Relaxed structures: Ge/Si0.3125Ge0.6875 on Si0.5Ge0.5(001)

Each layer is strained to the substrate's lattice, and an alloy is one quasirandom cell.

A superlattice of the two layers (Ge82Si14), relaxed in r2SCAN:
96
Lattice="7.8362 0 0 0 7.8362 0 0 0 33.9967" pbc="T T T"
Ge 3.919 0.027 0.7
Ge 7.835 0.006 0.742
Ge 0.006 3.913 0.73
Ge 3.911 3.891 0.69
Ge 5.868 3.912 2.139
Ge 1.969 0.005 2.153
Ge 5.867 0.006 2.154
Ge 1.968 3.912 2.152
Ge 1.963 1.959 3.59
Ge 5.873 1.963 3.586
Ge 1.967 5.877 3.578
Ge 5.868 5.874 3.574
Ge 3.919 1.96 5.022
Ge 7.835 1.96 5.015
Ge 3.919 5.876 5.018
Ge 7.835 5.876 5.003
Ge 0 3.921 6.445
Ge 3.919 7.835 6.449
Ge 7.835 7.834 6.444
Ge 3.918 3.919 6.451
Ge 1.959 3.919 7.881
Ge 5.877 3.919 7.881
Ge 1.959 7.835 7.88
Ge 5.877 7.835 7.88
Ge 1.96 1.96 9.314
Ge 5.876 1.959 9.312
Ge 1.96 5.877 9.315
Ge 5.876 5.877 9.313
Ge 7.835 1.96 10.742
Ge 7.835 5.877 10.742
Ge 3.919 1.96 10.751
Ge 3.919 5.876 10.75
Ge 0 0 12.17
Ge 3.921 3.919 12.189
Ge 7.833 3.918 12.173
Ge 3.918 7.835 12.185
Ge 1.95 3.919 13.609
Ge 5.886 3.92 13.621
Ge 1.951 7.835 13.61
Ge 5.886 7.835 13.61
Ge 1.949 1.96 15.037
Ge 5.888 1.953 15.046
Ge 1.945 5.876 15.043
Ge 5.892 5.883 15.053
Ge 0.005 1.954 16.498
Ge 3.915 1.957 16.451
Ge 0.005 5.882 16.516
Ge 3.914 5.88 16.453
Si 0.025 0.009 17.897
Ge 3.891 0.002 17.886
Si 0 3.909 17.874
Ge 3.919 3.916 17.875
Si 1.937 0.01 19.265
Ge 5.9 0.007 19.267
Ge 1.929 3.908 19.273
Ge 5.908 3.911 19.278
Ge 1.971 1.927 20.696
Ge 5.863 1.954 20.72
Ge 1.947 5.909 20.655
Ge 5.889 5.882 20.693
Ge 0.004 1.928 22.14
Si 3.912 1.954 22.094
Ge 0.012 5.91 22.119
Ge 3.905 5.881 22.089
Ge 3.912 0.027 23.501
Ge 0.01 3.929 23.521
Ge 3.907 3.89 23.495
Si 0.006 7.827 23.526
Ge 1.932 0.003 24.933
Ge 5.875 3.942 24.933
Ge 5.903 7.811 24.907
Ge 1.96 3.915 24.959
Ge 5.916 1.949 26.329
Si 1.923 1.953 26.324
Si 1.977 5.883 26.318
Si 5.861 5.887 26.323
Si 3.914 5.889 27.649
Ge 3.888 1.947 27.672
Si 0.032 1.954 27.723
Ge 0.005 5.881 27.701
Ge 3.914 3.95 29.043
Si 0.031 0.024 29.084
Si 0.007 3.893 29.06
Ge 3.887 7.803 29.079
Ge 5.901 3.912 30.449
Ge 5.902 0.005 30.454
Ge 1.938 3.92 30.459
Si 1.936 7.834 30.463
Ge 1.984 1.932 31.873
Ge 5.851 1.959 31.898
Ge 1.943 5.904 31.863
Ge 5.893 5.876 31.875
Ge 0.005 1.955 33.296
Si 3.911 1.954 33.288
Ge 0.003 5.882 33.315
Ge 3.915 5.881 33.281
